Relaxed structures from a DFT study of these cases:
- a 2-atom Ta cluster on bare Si(100), with buckled dimers (p(2×2))
- a single Ta adatom on bare Si(100), with buckled dimers (p(2×2))
- a 3-atom Ta cluster on bare Si(100), with buckled dimers (p(2×2))
- a 4-atom Ta cluster on bare Si(100), with buckled dimers (p(2×2))
- a 5-atom Ta cluster on bare Si(100), with buckled dimers (p(2×2))
- a 6-atom Ta cluster on bare Si(100), with buckled dimers (p(2×2))

They can include metastable forms and reference structures, such as a clean host or a free molecule. Learned potentials proposed many of the starting structures, and made any amorphous part.

A slab (H16Si56Ta, net moment 1 μB), relaxed in r2SCAN+rVV10 with the first 32 atoms held:
73
Lattice="10.8715 0 0 0 10.8715 0 0 0 27.7" pbc="T T F"
H 0.814 0.798 2.007
H 6.227 0.815 2
H 1.92 1.904 2.007
H 7.338 1.927 2
H 3.515 3.532 2.007
H 8.969 3.509 2
H 4.622 4.638 2.007
H 10.08 4.621 2
H 6.25 6.233 2.007
H 0.791 6.251 2
H 7.356 7.34 2.007
H 1.903 7.362 2
H 3.533 8.945 2
H 8.951 8.968 2.007
H 4.644 10.056 2
H 10.057 10.074 2.007
Si 0 0 2.928
Si 5.436 0 2.928
Si 2.718 2.718 2.928
Si 8.154 2.718 2.928
Si 0 5.436 2.928
Si 5.436 5.436 2.928
Si 2.718 8.154 2.928
Si 8.154 8.154 2.928
Si 4.077 1.359 4.287
Si 9.513 1.359 4.287
Si 1.359 4.077 4.287
Si 6.795 4.077 4.287
Si 4.077 6.795 4.287
Si 9.513 6.795 4.287
Si 1.359 9.513 4.287
Si 6.795 9.513 4.287
Si 8.142 0.001 5.643
Si 5.455 2.689 5.643
Si 10.841 2.749 5.646
Si 2.718 5.448 5.643
Si 8.15 5.44 5.65
Si 0.03 8.135 5.643
Si 5.388 8.202 5.649
Si 2.742 10.848 5.645
Si 1.356 1.363 6.883
Si 4.095 4.074 6.924
Si 6.766 6.824 6.905
Si 9.516 9.495 6.924
Si 6.729 1.269 7.066
Si 9.495 4.096 7.071
Si 1.449 6.861 7.066
Si 4.062 9.527 7.124
Si 2.743 2.671 8.199
Si 5.452 5.441 8.235
Si 8.149 8.138 8.235
Si 0.048 10.847 8.199
Si 8.057 2.663 8.419
Si 0.056 5.532 8.419
Si 2.756 8.187 8.601
Si 5.402 10.834 8.601
Si 9.607 1.286 9.653
Si 1.433 3.983 9.653
Si 6.646 4.084 9.704
Si 9.506 6.944 9.704
Si 3.987 1.498 9.803
Si 4.312 6.792 9.816
Si 6.798 9.278 9.816
Si 1.22 9.603 9.803
Ta 9.504 4.086 10.011
Si 3.469 4.749 10.533
Si 8.841 10.121 10.533
Si 7.826 5.764 10.945
Si 2.071 0.648 10.961
Si 0.327 2.392 11.05
Si 5.021 3.152 11.178
Si 10.438 8.569 11.178
Si 6.064 7.526 11.338

A slab (H16Si56Ta, net moment 1 μB), relaxed in r2SCAN+rVV10 with the first 32 atoms held:
73
Lattice="10.8715 0 0 0 10.8715 0 0 0 27.7" pbc="T T F"
H 0.814 0.798 2.007
H 6.227 0.815 2
H 1.92 1.904 2.007
H 7.338 1.927 2
H 3.515 3.532 2.007
H 8.969 3.509 2
H 4.622 4.638 2.007
H 10.08 4.621 2
H 6.25 6.233 2.007
H 0.791 6.251 2
H 7.356 7.34 2.007
H 1.903 7.362 2
H 3.533 8.945 2
H 8.951 8.968 2.007
H 4.644 10.056 2
H 10.057 10.074 2.007
Si 0 0 2.928
Si 5.436 0 2.928
Si 2.718 2.718 2.928
Si 8.154 2.718 2.928
Si 0 5.436 2.928
Si 5.436 5.436 2.928
Si 2.718 8.154 2.928
Si 8.154 8.154 2.928
Si 4.077 1.359 4.287
Si 9.513 1.359 4.287
Si 1.359 4.077 4.287
Si 6.795 4.077 4.287
Si 4.077 6.795 4.287
Si 9.513 6.795 4.287
Si 1.359 9.513 4.287
Si 6.795 9.513 4.287
Si 8.128 0.035 5.635
Si 8.18 5.401 5.635
Si 0.045 8.113 5.633
Si 5.391 8.195 5.633
Si 5.473 2.683 5.652
Si 10.834 2.753 5.652
Si 2.707 5.444 5.652
Si 2.729 10.863 5.652
Si 1.338 1.371 6.931
Si 4.098 4.066 6.931
Si 6.771 6.785 6.857
Si 9.537 9.523 6.857
Si 6.809 1.354 7.116
Si 9.499 4.082 7.116
Si 1.359 6.77 7.097
Si 4.077 9.538 7.097
Si 8.154 8.154 8.082
Si 10.829 0.007 8.239
Si 5.479 5.429 8.239
Si 2.718 2.718 8.258
Si 5.439 0.003 8.534
Si 8.154 2.718 8.539
Si 10.868 5.433 8.535
Si 2.718 8.154 8.469
Si 9.373 6.939 9.616
Si 6.934 9.368 9.616
Si 4.16 6.734 9.712
Si 1.276 9.574 9.712
Si 9.642 1.316 9.778
Si 4.09 1.516 9.798
Si 1.347 3.921 9.798
Si 6.665 4.12 9.778
Si 2.017 0.762 10.52
Si 3.419 4.675 10.52
Si 7.715 5.805 11.043
Si 5.823 7.688 11.045
Si 10.485 8.62 11.045
Si 8.592 10.503 11.043
Si 0.406 2.277 11.231
Si 5.03 3.159 11.231
Ta 8.154 8.154 11.621

A slab (H16Si56Ta, net moment 1 μB), relaxed in r2SCAN+rVV10 with the first 32 atoms held:
73
Lattice="10.8715 0 0 0 10.8715 0 0 0 27.7" pbc="T T F"
H 0.814 0.798 2.007
H 6.227 0.815 2
H 1.92 1.904 2.007
H 7.338 1.927 2
H 3.515 3.532 2.007
H 8.969 3.509 2
H 4.622 4.638 2.007
H 10.08 4.621 2
H 6.25 6.233 2.007
H 0.791 6.251 2
H 7.356 7.34 2.007
H 1.903 7.362 2
H 3.533 8.945 2
H 8.951 8.968 2.007
H 4.644 10.056 2
H 10.057 10.074 2.007
Si 0 0 2.928
Si 5.436 0 2.928
Si 2.718 2.718 2.928
Si 8.154 2.718 2.928
Si 0 5.436 2.928
Si 5.436 5.436 2.928
Si 2.718 8.154 2.928
Si 8.154 8.154 2.928
Si 4.077 1.359 4.287
Si 9.513 1.359 4.287
Si 1.359 4.077 4.287
Si 6.795 4.077 4.287
Si 4.077 6.795 4.287
Si 9.513 6.795 4.287
Si 1.359 9.513 4.287
Si 6.795 9.513 4.287
Si 5.463 2.699 5.642
Si 10.843 2.736 5.638
Si 2.716 5.447 5.64
Si 8.172 5.42 5.645
Si 5.413 8.183 5.644
Si 2.721 10.863 5.636
Si 8.135 0.015 5.65
Si 0.017 8.133 5.651
Si 1.343 1.36 6.929
Si 4.084 4.066 6.939
Si 6.786 6.795 6.929
Si 9.524 9.524 6.949
Si 6.81 1.375 7.078
Si 9.497 4.061 7.071
Si 1.38 6.789 7.059
Si 4.059 9.526 7.06
Si 8.152 8.151 8.236
Si 10.857 0.011 8.271
Si 2.724 2.698 8.254
Si 5.468 5.422 8.252
Si 5.352 0.087 8.442
Si 0.091 5.347 8.429
Si 8.167 2.708 8.509
Si 2.712 8.165 8.46
Si 9.495 6.759 9.559
Si 6.779 9.499 9.573
Si 4.135 6.736 9.705
Si 1.343 9.629 9.72
Si 9.696 1.387 9.773
Si 3.994 1.484 9.802
Si 1.344 3.858 9.802
Si 6.665 4.074 9.753
Si 3.404 4.666 10.495
Si 2.11 0.627 10.896
Si 8.635 10.53 10.948
Si 7.701 5.76 11
Si 10.536 8.623 10.991
Si 5.787 7.671 11.052
Ta 8.17 8.153 11.126
Si 5.004 3.142 11.164
Si 0.407 2.284 11.314

A slab (H16Si56Ta), relaxed in PBEsol with the first 32 atoms held:
73
Lattice="10.8715 0 0 0 10.8715 0 0 0 27.7" pbc="T T F"
H 0.814 0.798 2.007
H 6.227 0.815 2
H 1.92 1.904 2.007
H 7.338 1.927 2
H 3.515 3.532 2.007
H 8.969 3.509 2
H 4.622 4.638 2.007
H 10.08 4.621 2
H 6.25 6.233 2.007
H 0.791 6.251 2
H 7.356 7.34 2.007
H 1.903 7.362 2
H 3.533 8.945 2
H 8.951 8.968 2.007
H 4.644 10.056 2
H 10.057 10.074 2.007
Si 0 0 2.928
Si 5.436 0 2.928
Si 2.718 2.718 2.928
Si 8.154 2.718 2.928
Si 0 5.436 2.928
Si 5.436 5.436 2.928
Si 2.718 8.154 2.928
Si 8.154 8.154 2.928
Si 4.077 1.359 4.287
Si 9.513 1.359 4.287
Si 1.359 4.077 4.287
Si 6.795 4.077 4.287
Si 4.077 6.795 4.287
Si 9.513 6.795 4.287
Si 1.359 9.513 4.287
Si 6.795 9.513 4.287
Si 8.134 0.017 5.642
Si 5.463 2.698 5.636
Si 10.841 2.74 5.636
Si 2.715 5.443 5.631
Si 8.17 5.423 5.642
Si 0.013 8.134 5.644
Si 5.421 8.178 5.644
Si 2.718 10.867 5.631
Si 1.341 1.364 6.928
Si 4.093 4.076 6.928
Si 6.797 6.798 6.937
Si 9.508 9.514 6.937
Si 1.373 6.782 7.038
Si 4.061 9.531 7.04
Si 6.818 1.381 7.066
Si 9.488 4.06 7.066
Si 10.84 0.017 8.242
Si 5.465 5.425 8.242
Si 8.152 8.157 8.246
Si 2.716 2.721 8.252
Si 5.348 0.096 8.411
Si 0.087 5.347 8.409
Si 2.717 8.156 8.415
Si 8.151 2.721 8.505
Si 9.543 6.792 9.562
Si 6.738 9.496 9.563
Si 9.666 1.37 9.748
Si 4.116 6.734 9.673
Si 1.319 9.58 9.67
Si 4.082 1.545 9.802
Si 1.348 3.894 9.8
Si 6.638 4.072 9.75
Si 1.994 0.786 10.426
Si 3.433 4.657 10.428
Si 7.661 5.774 10.983
Si 5.761 7.683 11.006
Si 10.543 8.619 10.989
Si 8.641 10.534 10.969
Ta 8.153 8.156 11.073
Si 0.393 2.278 11.276
Si 5.037 3.164 11.273

A slab (H16Si56Ta, net moment 1 μB), relaxed in rev-vdW-DF2 with the first 32 atoms held:
73
Lattice="10.8715 0 0 0 10.8715 0 0 0 27.7" pbc="T T F"
H 0.814 0.798 2.007
H 6.227 0.815 2
H 1.92 1.904 2.007
H 7.338 1.927 2
H 3.515 3.532 2.007
H 8.969 3.509 2
H 4.622 4.638 2.007
H 10.08 4.621 2
H 6.25 6.233 2.007
H 0.791 6.251 2
H 7.356 7.34 2.007
H 1.903 7.362 2
H 3.533 8.945 2
H 8.951 8.968 2.007
H 4.644 10.056 2
H 10.057 10.074 2.007
Si 0 0 2.928
Si 5.436 0 2.928
Si 2.718 2.718 2.928
Si 8.154 2.718 2.928
Si 0 5.436 2.928
Si 5.436 5.436 2.928
Si 2.718 8.154 2.928
Si 8.154 8.154 2.928
Si 4.077 1.359 4.287
Si 9.513 1.359 4.287
Si 1.359 4.077 4.287
Si 6.795 4.077 4.287
Si 4.077 6.795 4.287
Si 9.513 6.795 4.287
Si 1.359 9.513 4.287
Si 6.795 9.513 4.287
Si 10.845 2.735 5.649
Si 2.717 5.445 5.648
Si 2.721 10.863 5.644
Si 8.136 0.013 5.66
Si 5.461 2.701 5.653
Si 8.172 5.421 5.654
Si 0.014 8.135 5.661
Si 5.416 8.181 5.654
Si 1.343 1.357 6.95
Si 4.083 4.067 6.962
Si 6.787 6.794 6.95
Si 9.521 9.524 6.972
Si 6.811 1.376 7.092
Si 9.497 4.06 7.087
Si 1.38 6.79 7.07
Si 4.06 9.526 7.072
Si 10.854 0.014 8.303
Si 2.722 2.694 8.286
Si 5.471 5.419 8.282
Si 8.151 8.151 8.272
Si 0.101 5.34 8.448
Si 5.345 0.095 8.461
Si 8.166 2.708 8.534
Si 2.714 8.164 8.476
Si 9.496 6.741 9.591
Si 6.77 9.509 9.609
Si 4.136 6.74 9.736
Si 1.347 9.623 9.746
Si 9.697 1.394 9.812
Si 4.005 1.491 9.845
Si 1.34 3.854 9.845
Si 6.661 4.066 9.79
Si 3.412 4.661 10.538
Si 2.105 0.632 10.933
Si 8.621 10.552 11.017
Si 7.713 5.734 11.072
Si 5.767 7.68 11.123
Si 10.558 8.606 11.053
Ta 8.171 8.15 11.154
Si 5.025 3.127 11.257
Si 0.388 2.299 11.398

A slab (H16Si56Ta2), relaxed in r2SCAN+rVV10 with the first 32 atoms held:
74
Lattice="10.8715 0 0 0 10.8715 0 0 0 27.7" pbc="T T F"
H 0.814 0.798 2.007
H 6.227 0.815 2
H 1.92 1.904 2.007
H 7.338 1.927 2
H 3.515 3.532 2.007
H 8.969 3.509 2
H 4.622 4.638 2.007
H 10.08 4.621 2
H 6.25 6.233 2.007
H 0.791 6.251 2
H 7.356 7.34 2.007
H 1.903 7.362 2
H 3.533 8.945 2
H 8.951 8.968 2.007
H 4.644 10.056 2
H 10.057 10.074 2.007
Si 0 0 2.928
Si 5.436 0 2.928
Si 2.718 2.718 2.928
Si 8.154 2.718 2.928
Si 0 5.436 2.928
Si 5.436 5.436 2.928
Si 2.718 8.154 2.928
Si 8.154 8.154 2.928
Si 4.077 1.359 4.287
Si 9.513 1.359 4.287
Si 1.359 4.077 4.287
Si 6.795 4.077 4.287
Si 4.077 6.795 4.287
Si 9.513 6.795 4.287
Si 1.359 9.513 4.287
Si 6.795 9.513 4.287
Si 8.143 0.017 5.639
Si 5.456 2.704 5.638
Si 10.847 2.751 5.647
Si 8.181 5.417 5.648
Si 2.69 5.457 5.648
Si 0.025 8.122 5.647
Si 5.414 8.171 5.64
Si 2.728 10.856 5.64
Si 1.353 1.363 6.92
Si 4.078 4.079 6.92
Si 6.792 6.794 6.919
Si 9.52 9.512 6.919
Si 6.851 1.415 7.062
Si 9.53 4.099 7.1
Si 1.341 6.774 7.101
Si 4.019 9.461 7.067
Si 0 0.002 8.228
Si 2.72 2.717 8.234
Si 5.434 5.437 8.228
Si 8.15 8.159 8.231
Si 5.437 0.004 8.342
Si 8.192 2.758 8.527
Si 2.678 8.116 8.529
Si 10.87 5.437 8.555
Si 9.616 1.271 9.742
Si 4.003 1.43 9.715
Si 6.704 4.181 9.741
Si 4.162 6.69 9.743
Si 6.863 9.443 9.709
Si 1.252 9.601 9.743
Si 1.465 3.97 9.792
Si 9.403 6.904 9.791
Ta 6.303 0.869 10.89
Si 0.632 2.088 10.909
Si 3.346 4.803 10.911
Si 7.523 6.067 10.908
Si 10.237 8.784 10.911
Ta 4.56 9.996 10.89
Si 2.294 0.351 11.116
Si 5.083 3.139 11.116
Si 5.788 7.731 11.112
Si 8.574 10.521 11.116

A slab (H16Si56Ta2, net moment 2 μB), relaxed in r2SCAN+rVV10 with the first 32 atoms held:
74
Lattice="10.8715 0 0 0 10.8715 0 0 0 27.7" pbc="T T F"
H 0.814 0.798 2.007
H 6.227 0.815 2
H 1.92 1.904 2.007
H 7.338 1.927 2
H 3.515 3.532 2.007
H 8.969 3.509 2
H 4.622 4.638 2.007
H 10.08 4.621 2
H 6.25 6.233 2.007
H 0.791 6.251 2
H 7.356 7.34 2.007
H 1.903 7.362 2
H 3.533 8.945 2
H 8.951 8.968 2.007
H 4.644 10.056 2
H 10.057 10.074 2.007
Si 0 0 2.928
Si 5.436 0 2.928
Si 2.718 2.718 2.928
Si 8.154 2.718 2.928
Si 0 5.436 2.928
Si 5.436 5.436 2.928
Si 2.718 8.154 2.928
Si 8.154 8.154 2.928
Si 4.077 1.359 4.287
Si 9.513 1.359 4.287
Si 1.359 4.077 4.287
Si 6.795 4.077 4.287
Si 4.077 6.795 4.287
Si 9.513 6.795 4.287
Si 1.359 9.513 4.287
Si 6.795 9.513 4.287
Si 8.162 0.008 5.614
Si 5.448 2.721 5.614
Si 2.683 5.456 5.644
Si 0.025 8.114 5.644
Si 10.832 2.759 5.651
Si 8.19 5.401 5.652
Si 5.413 8.174 5.668
Si 2.733 10.853 5.668
Si 1.333 1.361 6.912
Si 4.082 4.096 6.912
Si 6.793 6.773 6.913
Si 9.536 9.514 6.912
Si 6.882 1.442 6.969
Si 9.514 4.082 7.138
Si 1.27 6.702 7.107
Si 4.028 9.467 7.131
Si 10.864 0.006 8.246
Si 2.651 2.788 8.185
Si 5.442 5.428 8.246
Si 8.223 8.087 8.185
Si 5.55 0.114 8.334
Si 8.165 2.729 8.547
Si 2.608 8.044 8.488
Si 10.827 5.392 8.662
Si 3.931 1.419 9.55
Si 6.855 9.367 9.551
Si 4.108 6.641 9.738
Si 1.206 9.544 9.738
Si 9.639 1.281 9.774
Si 6.717 4.203 9.774
Si 1.413 3.841 9.876
Si 9.276 6.849 9.876
Ta 4.127 9.562 10.152
Ta 5.956 0.522 10.892
Si 2.351 0.34 11.039
Si 3.344 4.716 10.958
Si 5.777 7.786 11.038
Si 10.151 8.78 10.958
Si 5.084 3.001 11.051
Si 8.436 10.521 11.052
Si 0.542 2.063 11.266
Si 7.499 5.977 11.266

A slab (H16Si56Ta2), relaxed in r2SCAN+rVV10 with the first 32 atoms held:
74
Lattice="10.8715 0 0 0 10.8715 0 0 0 27.7" pbc="T T F"
H 0.814 0.798 2.007
H 6.227 0.815 2
H 1.92 1.904 2.007
H 7.338 1.927 2
H 3.515 3.532 2.007
H 8.969 3.509 2
H 4.622 4.638 2.007
H 10.08 4.621 2
H 6.25 6.233 2.007
H 0.791 6.251 2
H 7.356 7.34 2.007
H 1.903 7.362 2
H 3.533 8.945 2
H 8.951 8.968 2.007
H 4.644 10.056 2
H 10.057 10.074 2.007
Si 0 0 2.928
Si 5.436 0 2.928
Si 2.718 2.718 2.928
Si 8.154 2.718 2.928
Si 0 5.436 2.928
Si 5.436 5.436 2.928
Si 2.718 8.154 2.928
Si 8.154 8.154 2.928
Si 4.077 1.359 4.287
Si 9.513 1.359 4.287
Si 1.359 4.077 4.287
Si 6.795 4.077 4.287
Si 4.077 6.795 4.287
Si 9.513 6.795 4.287
Si 1.359 9.513 4.287
Si 6.795 9.513 4.287
Si 8.123 0.031 5.644
Si 5.446 2.708 5.648
Si 10.854 2.71 5.641
Si 2.726 5.428 5.646
Si 8.156 5.454 5.644
Si 0.032 8.123 5.641
Si 5.444 8.172 5.641
Si 2.7 10.87 5.645
Si 9.513 9.513 6.896
Si 1.314 1.332 6.996
Si 4.087 4.067 6.992
Si 9.498 4.073 7.009
Si 6.823 6.84 6.996
Si 4.081 9.527 7.009
Si 6.777 1.378 7.08
Si 1.388 6.766 7.055
Si 2.706 2.669 8.3
Si 5.486 5.449 8.3
Si 8.229 8.226 8.293
Si 10.799 10.797 8.293
Si 5.317 0.074 8.437
Si 8.08 2.837 8.437
Si 0.069 5.315 8.395
Si 2.839 8.086 8.395
Si 9.555 6.69 9.63
Si 1.464 9.471 9.63
Si 9.471 1.446 9.662
Si 6.708 9.555 9.662
Si 1.363 3.898 9.808
Si 4.256 6.791 9.808
Si 3.95 1.435 9.85
Si 6.719 4.204 9.85
Si 3.454 4.7 10.526
Si 0.167 7.987 11.047
Ta 8.484 8.454 10.979
Ta 10.571 10.541 10.98
Si 8.012 0.142 11.09
Si 2.195 0.412 11.125
Si 7.742 5.959 11.125
Si 0.437 2.168 11.155
Si 5.025 3.129 11.167
Si 5.986 7.717 11.155

A slab (H16Si56Ta2), relaxed in PBEsol with the first 32 atoms held:
74
Lattice="10.8715 0 0 0 10.8715 0 0 0 27.7" pbc="T T F"
H 0.814 0.798 2.007
H 6.227 0.815 2
H 1.92 1.904 2.007
H 7.338 1.927 2
H 3.515 3.532 2.007
H 8.969 3.509 2
H 4.622 4.638 2.007
H 10.08 4.621 2
H 6.25 6.233 2.007
H 0.791 6.251 2
H 7.356 7.34 2.007
H 1.903 7.362 2
H 3.533 8.945 2
H 8.951 8.968 2.007
H 4.644 10.056 2
H 10.057 10.074 2.007
Si 0 0 2.928
Si 5.436 0 2.928
Si 2.718 2.718 2.928
Si 8.154 2.718 2.928
Si 0 5.436 2.928
Si 5.436 5.436 2.928
Si 2.718 8.154 2.928
Si 8.154 8.154 2.928
Si 4.077 1.359 4.287
Si 9.513 1.359 4.287
Si 1.359 4.077 4.287
Si 6.795 4.077 4.287
Si 4.077 6.795 4.287
Si 9.513 6.795 4.287
Si 1.359 9.513 4.287
Si 6.795 9.513 4.287
Si 8.148 0.01 5.633
Si 5.45 2.708 5.634
Si 10.84 2.756 5.641
Si 8.187 5.409 5.641
Si 2.684 5.463 5.642
Si 0.032 8.115 5.641
Si 5.419 8.167 5.639
Si 2.727 10.86 5.638
Si 1.344 1.37 6.909
Si 4.069 4.087 6.91
Si 6.802 6.784 6.911
Si 9.527 9.501 6.909
Si 6.865 1.425 7.037
Si 9.527 4.095 7.102
Si 1.343 6.775 7.103
Si 4.012 9.452 7.055
Si 0 -0.001 8.214
Si 2.692 2.743 8.225
Si 5.435 5.436 8.216
Si 8.179 8.129 8.225
Si 5.445 0.011 8.276
Si 8.182 2.746 8.522
Si 10.87 5.434 8.549
Si 2.686 8.123 8.525
Si 9.59 1.248 9.722
Si 3.984 1.447 9.664
Si 6.683 4.151 9.722
Si 4.182 6.713 9.724
Si 6.885 9.425 9.664
Si 1.275 9.619 9.724
Si 1.448 3.984 9.802
Si 9.416 6.88 9.802
Ta 6.306 0.873 10.708
Ta 4.546 9.98 10.691
Si 0.645 2.047 10.834
Si 3.384 4.787 10.834
Si 7.482 6.075 10.838
Si 10.216 8.821 10.828
Si 2.316 0.358 11.111
Si 5.069 3.111 11.108
Si 5.799 7.754 11.105
Si 8.547 10.511 11.111

A slab (H16Si56Ta2), relaxed in rev-vdW-DF2 with the first 32 atoms held:
74
Lattice="10.8715 0 0 0 10.8715 0 0 0 27.7" pbc="T T F"
H 0.814 0.798 2.007
H 6.227 0.815 2
H 1.92 1.904 2.007
H 7.338 1.927 2
H 3.515 3.532 2.007
H 8.969 3.509 2
H 4.622 4.638 2.007
H 10.08 4.621 2
H 6.25 6.233 2.007
H 0.791 6.251 2
H 7.356 7.34 2.007
H 1.903 7.362 2
H 3.533 8.945 2
H 8.951 8.968 2.007
H 4.644 10.056 2
H 10.057 10.074 2.007
Si 0 0 2.928
Si 5.436 0 2.928
Si 2.718 2.718 2.928
Si 8.154 2.718 2.928
Si 0 5.436 2.928
Si 5.436 5.436 2.928
Si 2.718 8.154 2.928
Si 8.154 8.154 2.928
Si 4.077 1.359 4.287
Si 9.513 1.359 4.287
Si 1.359 4.077 4.287
Si 6.795 4.077 4.287
Si 4.077 6.795 4.287
Si 9.513 6.795 4.287
Si 1.359 9.513 4.287
Si 6.795 9.513 4.287
Si 8.143 0.013 5.651
Si 5.453 2.703 5.651
Si 10.848 2.75 5.657
Si 8.183 5.415 5.657
Si 2.689 5.456 5.657
Si 0.025 8.121 5.657
Si 5.419 8.169 5.652
Si 2.73 10.858 5.652
Si 1.354 1.366 6.944
Si 4.073 4.08 6.944
Si 6.8 6.791 6.944
Si 9.518 9.506 6.944
Si 6.846 1.406 7.081
Si 9.526 4.092 7.115
Si 1.347 6.778 7.115
Si 4.027 9.466 7.083
Si 0 0 8.256
Si 2.722 2.714 8.284
Si 5.436 5.436 8.256
Si 8.152 8.156 8.283
Si 5.438 0.001 8.4
Si 8.184 2.749 8.548
Si 2.688 8.121 8.548
Si 0.001 5.434 8.567
Si 9.598 1.264 9.772
Si 4.008 1.422 9.768
Si 1.449 3.986 9.841
Si 6.701 4.162 9.769
Si 4.169 6.706 9.771
Si 9.422 6.881 9.841
Si 6.862 9.444 9.768
Si 1.272 9.605 9.772
Si 0.617 2.088 10.934
Si 3.342 4.824 10.943
Si 7.529 6.045 10.941
Si 10.254 8.78 10.932
Ta 6.3 0.864 10.984
Ta 4.565 9.996 10.983
Si 2.287 0.353 11.183
Si 5.076 3.151 11.176
Si 5.797 7.716 11.178
Si 8.584 10.515 11.182

A slab (H16Si56Ta3, net moment 1 μB), relaxed in r2SCAN+rVV10 with the first 32 atoms held:
75
Lattice="10.8715 0 0 0 10.8715 0 0 0 27.7" pbc="T T F"
H 0.814 0.798 2.007
H 6.227 0.815 2
H 1.92 1.904 2.007
H 7.338 1.927 2
H 3.515 3.532 2.007
H 8.969 3.509 2
H 4.622 4.638 2.007
H 10.08 4.621 2
H 6.25 6.233 2.007
H 0.791 6.251 2
H 7.356 7.34 2.007
H 1.903 7.362 2
H 3.533 8.945 2
H 8.951 8.968 2.007
H 4.644 10.056 2
H 10.057 10.074 2.007
Si 0 0 2.928
Si 5.436 0 2.928
Si 2.718 2.718 2.928
Si 8.154 2.718 2.928
Si 0 5.436 2.928
Si 5.436 5.436 2.928
Si 2.718 8.154 2.928
Si 8.154 8.154 2.928
Si 4.077 1.359 4.287
Si 9.513 1.359 4.287
Si 1.359 4.077 4.287
Si 6.795 4.077 4.287
Si 4.077 6.795 4.287
Si 9.513 6.795 4.287
Si 1.359 9.513 4.287
Si 6.795 9.513 4.287
Si 10.852 2.721 5.643
Si 2.726 5.428 5.641
Si 8.122 5.436 5.639
Si 0.009 8.16 5.627
Si 5.429 8.175 5.646
Si 8.136 0.022 5.657
Si 5.479 2.678 5.653
Si 2.73 10.87 5.653
Si 4.123 4.063 6.934
Si 9.531 9.534 6.936
Si 1.366 1.373 6.965
Si 9.378 3.985 7.002
Si 1.366 6.808 6.985
Si 6.776 6.808 6.975
Si 6.801 1.337 7.117
Si 4.14 9.572 7.058
Si 10.784 5.35 8.206
Si 10.864 0.023 8.292
Si 2.775 2.707 8.277
Si 5.389 5.465 8.31
Si 8.166 8.195 8.255
Si 2.776 8.201 8.384
Si 8.132 2.678 8.563
Si 5.473 10.867 8.57
Si 1.349 4.005 9.579
Si 9.464 6.868 9.731
Si 1.305 9.536 9.746
Si 9.635 1.301 9.837
Si 4.119 1.51 9.826
Si 6.632 4.07 9.802
Si 4.101 6.751 9.819
Si 6.886 9.383 9.824
Ta 1.283 6.627 9.935
Si 2.091 0.686 10.585
Si 7.404 6.119 10.578
Si 8.802 10.231 10.949
Si 0.468 2.383 11.156
Si 3.274 4.869 11.156
Si 5.819 7.732 11.199
Si 10.569 8.486 11.25
Si 5.018 3.178 11.277
Ta 0.986 4.948 11.986
Ta 1.843 7.336 12.241

A slab (H16Si56Ta3, net moment 1 μB), relaxed in r2SCAN+rVV10 with the first 32 atoms held:
75
Lattice="10.8715 0 0 0 10.8715 0 0 0 27.7" pbc="T T F"
H 0.814 0.798 2.007
H 6.227 0.815 2
H 1.92 1.904 2.007
H 7.338 1.927 2
H 3.515 3.532 2.007
H 8.969 3.509 2
H 4.622 4.638 2.007
H 10.08 4.621 2
H 6.25 6.233 2.007
H 0.791 6.251 2
H 7.356 7.34 2.007
H 1.903 7.362 2
H 3.533 8.945 2
H 8.951 8.968 2.007
H 4.644 10.056 2
H 10.057 10.074 2.007
Si 0 0 2.928
Si 5.436 0 2.928
Si 2.718 2.718 2.928
Si 8.154 2.718 2.928
Si 0 5.436 2.928
Si 5.436 5.436 2.928
Si 2.718 8.154 2.928
Si 8.154 8.154 2.928
Si 4.077 1.359 4.287
Si 9.513 1.359 4.287
Si 1.359 4.077 4.287
Si 6.795 4.077 4.287
Si 4.077 6.795 4.287
Si 9.513 6.795 4.287
Si 1.359 9.513 4.287
Si 6.795 9.513 4.287
Si 5.439 2.691 5.624
Si 10.847 2.741 5.639
Si 2.719 5.437 5.639
Si 8.14 5.461 5.642
Si 0.029 8.138 5.655
Si 5.393 8.197 5.659
Si 2.739 10.855 5.651
Si 8.173 10.851 5.656
Si 1.344 1.355 6.911
Si 4.099 4.078 6.934
Si 6.792 6.853 6.948
Si 6.713 1.264 7
Si 9.497 4.114 7.022
Si 9.546 9.485 6.998
Si 1.431 6.821 7.053
Si 4.056 9.523 7.117
Si 2.699 2.71 8.227
Si 5.466 5.435 8.247
Si 0.065 0.015 8.324
Si 8.07 2.655 8.266
Si 8.162 8.15 8.333
Si 10.865 5.554 8.413
Si 2.737 8.138 8.548
Si 5.473 10.809 8.533
Si 9.451 1.266 9.622
Si 4.1 1.484 9.703
Si 1.41 4.04 9.736
Si 6.678 4.074 9.712
Si 4.311 6.844 9.804
Si 9.474 6.891 9.838
Si 1.175 9.39 9.864
Si 6.922 9.428 9.852
Ta 9.471 3.942 10.059
Si 2.131 0.528 10.45
Si 3.49 4.797 10.52
Si 0.597 2.229 11.085
Si 7.617 5.846 11.065
Si 5.024 3.14 11.162
Si 8.605 10.533 11.18
Si 5.973 7.711 11.279
Si 10.313 8.611 11.311
Ta 9.25 2.133 12.086
Ta 9.452 4.73 12.397
